Relaxed structures: In0.4375Ga0.5625As0.4375Sb0.5625/Al0.6875Ga0.3125Sb on InAs(001)

Each layer is strained to the substrate's lattice, and an alloy is one quasirandom cell.

A superlattice of the two layers (Al18As10Ga21In9Sb38), relaxed in r2SCAN:
96
Lattice="8.6069 0 0 0 8.6069 0 0 0 36.9217" pbc="T T T"
Ga 4.336 4.264 0.663
In 8.561 4.308 0.654
Ga 8.586 0.031 0.821
Ga 4.308 0.05 0.81
As 2.152 0.102 2.144
As 6.435 0.024 2.216
Sb 2.235 4.206 2.202
Sb 6.356 4.299 2.333
Ga 2.115 2.042 3.692
Ga 6.486 2.016 3.738
In 2.203 6.563 3.676
Ga 6.383 6.606 3.685
As 0.014 2.066 5.034
Sb 8.504 6.488 5.199
Sb 4.283 2.083 5.276
Sb 4.383 6.512 5.41
In 8.566 4.127 6.672
In 0.058 0.129 6.823
Ga 4.35 4.255 6.821
Ga 4.233 0.043 6.943
As 2.219 0.053 8.338
Sb 2.199 4.285 8.336
Sb 6.381 0.129 8.439
Sb 6.415 4.157 8.472
In 2.117 6.583 9.94
In 2.199 2.06 10.039
In 6.512 6.481 10.029
Ga 6.412 2.101 10.136
As 8.52 2.026 11.442
As 0.032 6.623 11.549
As 4.394 2.096 11.591
Sb 4.289 6.475 11.71
In 8.596 4.293 12.815
Ga 8.573 0.064 12.989
Ga 4.331 4.135 12.994
Ga 4.338 0.135 13.135
As 2.107 0.161 14.366
As 6.499 0.052 14.479
Sb 2.194 4.158 14.476
Sb 6.427 4.284 14.554
In 2.161 6.589 15.844
Ga 6.448 6.595 15.893
Ga 2.045 2.021 16.002
Ga 6.555 2.04 16
Sb 4.302 2.075 17.449
As 8.603 2.092 17.456
Sb 4.381 6.522 17.515
Sb 8.53 6.479 17.489
Al 8.593 4.169 18.866
Al 4.32 4.278 18.95
Al 8.593 0.1 18.951
Ga 4.323 0.019 19.08
Sb 2.131 0.013 20.539
Sb 2.131 4.281 20.465
Sb 6.48 4.258 20.498
Sb 6.484 0.03 20.575
Al 2.156 2.167 22.087
Al 6.456 2.166 22.13
Al 2.132 6.431 22.05
Al 6.477 6.428 22.051
Sb 4.306 6.434 23.602
Sb 8.606 6.446 23.637
Sb 0.013 2.157 23.662
Sb 4.295 2.161 23.665
Al 0.003 4.31 25.207
Ga 4.305 4.314 25.199
Al 0.002 8.598 25.203
Al 4.303 8.585 25.187
Sb 2.163 4.313 26.745
Sb 6.447 4.308 26.751
Sb 2.157 8.593 26.756
Sb 6.451 8.604 26.761
Al 2.154 2.156 28.296
Ga 6.448 2.16 28.299
Ga 2.157 6.445 28.297
Ga 6.45 6.449 28.301
Sb 0.003 6.443 29.835
Sb 4.3 6.442 29.839
Sb 4.307 2.172 29.851
Sb 8.599 2.168 29.851
Ga 4.3 8.606 31.339
Al -0.001 4.314 31.43
Al 4.302 4.312 31.44
Al 0.003 8.6 31.378
Sb 2.181 -0.001 32.912
Sb 6.426 8.591 32.891
Sb 2.148 4.314 33.014
Sb 6.456 4.327 33.005
Al 2.166 2.112 34.52
Al 6.439 2.105 34.47
Al 2.18 6.507 34.541
Al 6.423 6.513 34.539
Sb 8.581 2.03 36.012
Sb 8.602 6.608 36.044
Sb 4.328 2.117 36.069
Sb 4.304 6.496 36.157
